Relaxed structures from a DFT study of the gas-phase protolysis Pt(acac)2 + N2H4 → Pt(NH2NH)(acac) + Hacac; Hacac: acetylacetone (enol), acac: acetylacetonate

They can include metastable forms and fragments. Learned potentials proposed many of the starting structures.

A free molecule (5 C, 10 H, 2 N, 2 O and 1 Pt atoms, singlet), relaxed in ωB97X-D3(BJ):
20
pbc="F F F"
Pt 0.184 1.629 0.61
C -2.028 -0.998 -2.059
H -1.941 -2.061 -2.317
H -3.031 -0.801 -1.649
H -1.922 -0.39 -2.971
C -0.989 -0.559 -1.052
O -1.055 0.664 -0.722
C -0.058 -1.496 -0.569
H -0.125 -2.515 -0.949
C 0.952 -1.221 0.365
C 1.888 -2.326 0.797
H 1.822 -2.447 1.89
H 1.661 -3.282 0.309
H 2.922 -2.031 0.563
O 1.186 -0.098 0.918
N 0.969 3.152 1.647
H 0.678 3.084 2.623
N -0.179 3.578 0.916
H 0.057 4.254 0.199
H -0.993 3.865 1.449

The reactants' complex (10 C, 18 H, 2 N, 4 O and 1 Pt atoms, singlet), relaxed in ωB97X-D3(BJ):
35
pbc="F F F"
Pt 0.266 0.641 0.163
C 2.813 1.333 3.499
H 3.504 0.687 4.055
H 3.362 2.197 3.094
H 2.044 1.725 4.183
C 2.135 0.607 2.364
O 1.324 1.33 1.699
C 2.431 -0.748 2.132
H 3.149 -1.217 2.804
C 1.904 -1.551 1.109
C 2.356 -2.982 0.966
H 2.994 -3.063 0.071
H 2.924 -3.327 1.839
H 1.482 -3.63 0.799
O 1.055 -1.183 0.229
C -1.897 4.218 -0.625
H -2.272 4.385 0.397
H -2.681 4.471 -1.35
H -1.034 4.887 -0.77
C -1.435 2.788 -0.752
O -0.533 2.46 0.085
C -2.007 1.959 -1.734
H -2.78 2.401 -2.363
C -1.679 0.618 -1.982
C -2.387 -0.149 -3.068
H -2.823 -1.063 -2.633
H -1.649 -0.465 -3.822
H -3.173 0.443 -3.554
O -0.798 -0.066 -1.359
N -1.783 -2.923 -0.609
H -1.718 -1.923 -0.447
H -1.806 -3.375 0.297
N -0.6 -3.376 -1.281
H -0.82 -3.424 -2.269
H 0.135 -2.685 -1.168
